Relaxed point defects in MoTe2 (P63/mmc)

Each is one defect in a periodic cell, named by the atoms that it adds and removes. Nearby atoms may have rearranged, and its site needn't be the most stable one. Unless it was free, the lattice is the bulk crystal's, which may come from another functional.

Mo in place of one Te atom (Mo19Te35, charge -2, atomic moments summing to 1.7 μB), relaxed in r2SCAN+rVV10:
54
Lattice="10.6262 0 0 5.3131 9.2026 0 0 0 14.1798" pbc="T T T"
Te 1.75 1.008 1.743
Te 5.293 1.006 1.747
Te 8.83 1.007 1.747
Te 10.605 4.076 1.743
Te 12.374 7.144 1.748
Te 3.518 4.074 1.762
Te 7.049 4.071 1.755
Te 5.28 7.136 1.754
Te 8.838 7.143 1.763
Mo 10.603 2.028 3.535
Mo 8.826 5.081 3.546
Mo 7.046 8.166 3.546
Mo 3.514 2.018 3.551
Mo 7.055 2.025 3.552
Mo 5.282 5.094 3.558
Mo 12.364 5.097 3.553
Mo 10.609 8.165 3.551
Mo 14.136 8.158 3.552
Te 1.731 1.012 5.348
Te 8.84 1.011 5.348
Te 10.599 4.058 5.349
Te 5.286 7.143 5.35
Te 8.832 7.142 5.333
Te 5.291 1.005 5.353
Te 3.511 4.071 5.352
Te 7.057 4.071 5.35
Te 12.369 7.143 5.356
Te 3.48 2.017 8.752
Te 7.17 2.063 8.785
Te 5.334 5.119 8.842
Te 8.828 5.1 8.752
Te 12.35 5.057 8.754
Te 7.068 8.152 8.755
Te 14.231 8.242 8.778
Te 10.582 8.145 8.896
Mo 11.264 2.42 9.418
Mo 8.947 1.07 10.549
Mo 3.528 4.071 10.549
Mo 5.311 1.087 10.582
Mo 7.159 4.102 10.607
Mo 8.715 7.07 10.649
Mo 12.465 7.117 10.58
Mo 5.359 7.213 10.603
Mo 1.904 0.768 10.704
Mo 10.47 4.337 10.711
Te 10.725 2.099 12.284
Te 5.294 5.098 12.339
Te 10.618 8.162 12.306
Te 7.136 2.018 12.361
Te 3.581 2.051 12.421
Te 12.435 5.131 12.419
Te 14.175 8.232 12.362
Te 8.746 5.14 12.572
Te 7.057 8.07 12.564

Mo in place of one Te atom (Mo19Te35, charge +1, atomic moments summing to 0.8 μB), loosely relaxed in r2SCAN+rVV10:
54
Lattice="10.6262 0 0 5.3131 9.2026 0 0 0 14.1798" pbc="T T T"
Te 1.781 1.023 1.75
Te 5.316 1.027 1.758
Te 8.848 1.022 1.753
Te 3.543 4.093 1.756
Te 7.086 4.093 1.758
Te 10.629 4.103 1.752
Te 5.313 7.161 1.757
Te 8.856 7.163 1.758
Te 12.4 7.163 1.757
Mo 10.625 2.046 3.526
Mo 7.078 8.184 3.55
Mo 3.538 2.046 3.552
Mo 7.084 2.046 3.555
Mo 5.311 5.111 3.551
Mo 8.853 5.111 3.551
Mo 12.396 5.113 3.551
Mo 10.625 8.182 3.552
Mo 14.166 8.182 3.554
Te 1.757 1.038 5.338
Te 5.314 1.03 5.344
Te 8.878 1.038 5.341
Te 3.543 4.094 5.34
Te 7.087 4.095 5.342
Te 10.629 4.077 5.337
Te 5.316 7.16 5.34
Te 8.854 7.162 5.34
Te 12.399 7.162 5.341
Te 3.496 2.046 8.822
Te 7.142 2.038 8.815
Te 5.318 5.086 8.771
Te 8.889 5.062 8.788
Te 12.378 5.078 8.798
Te 7.037 8.205 8.799
Te 10.617 8.183 8.771
Te 14.19 8.19 8.799
Mo 10.637 1.969 9.031
Mo 5.319 0.992 10.591
Mo 8.953 1.046 10.617
Mo 1.666 1.061 10.612
Mo 10.627 3.993 10.587
Mo 3.568 4.11 10.597
Mo 7.082 4.103 10.595
Mo 5.311 7.108 10.595
Mo 8.873 7.168 10.583
Mo 12.371 7.174 10.592
Te 7.083 2.047 12.401
Te 3.55 2.053 12.392
Te 5.324 5.089 12.415
Te 8.858 5.113 12.4
Te 12.396 5.103 12.391
Te 7.071 8.134 12.388
Te 14.171 8.136 12.392
Te 10.618 8.179 12.398
Te 10.618 2.046 12.538

Mo in place of one Te atom (Mo19Te35, charge -1, atomic moments summing to 0.8 μB), relaxed in r2SCAN+rVV10:
54
Lattice="10.6262 0 0 5.3131 9.2026 0 0 0 14.1798" pbc="T T T"
Te 1.755 1.006 1.743
Te 5.295 1.008 1.749
Te 8.831 1.006 1.745
Te 10.606 4.08 1.743
Te 12.378 7.143 1.749
Te 3.517 4.073 1.766
Te 7.052 4.074 1.755
Te 5.282 7.134 1.755
Te 8.84 7.144 1.764
Mo 10.605 2.028 3.529
Mo 8.828 5.083 3.547
Mo 7.048 8.164 3.545
Mo 10.612 8.166 3.549
Mo 3.515 2.015 3.553
Mo 7.056 2.027 3.551
Mo 5.286 5.093 3.559
Mo 12.362 5.098 3.554
Mo 14.14 8.158 3.551
Te 1.731 1.01 5.342
Te 5.295 1.005 5.35
Te 8.844 1.013 5.338
Te 3.511 4.068 5.347
Te 7.061 4.071 5.348
Te 10.598 4.057 5.345
Te 5.288 7.142 5.348
Te 8.834 7.143 5.331
Te 12.374 7.144 5.352
Te 3.48 2.007 8.753
Te 7.168 2.065 8.795
Te 5.313 5.107 8.807
Te 8.819 5.121 8.773
Te 12.34 5.076 8.752
Te 7.077 8.132 8.772
Te 14.233 8.24 8.795
Te 10.595 8.16 8.855
Mo 11.279 2.422 9.42
Mo 3.516 4.074 10.539
Mo 5.311 1.047 10.589
Mo 8.976 1.093 10.551
Mo 7.112 4.12 10.603
Mo 12.421 7.141 10.588
Mo 5.356 7.159 10.603
Mo 1.877 0.769 10.703
Mo 10.473 4.31 10.707
Mo 8.789 7.114 10.657
Te 7.137 2.024 12.348
Te 10.723 2.097 12.324
Te 14.18 8.232 12.347
Te 3.568 2.046 12.41
Te 5.27 5.081 12.358
Te 12.422 5.133 12.413
Te 10.638 8.181 12.363
Te 8.742 5.145 12.553
Te 7.06 8.057 12.553
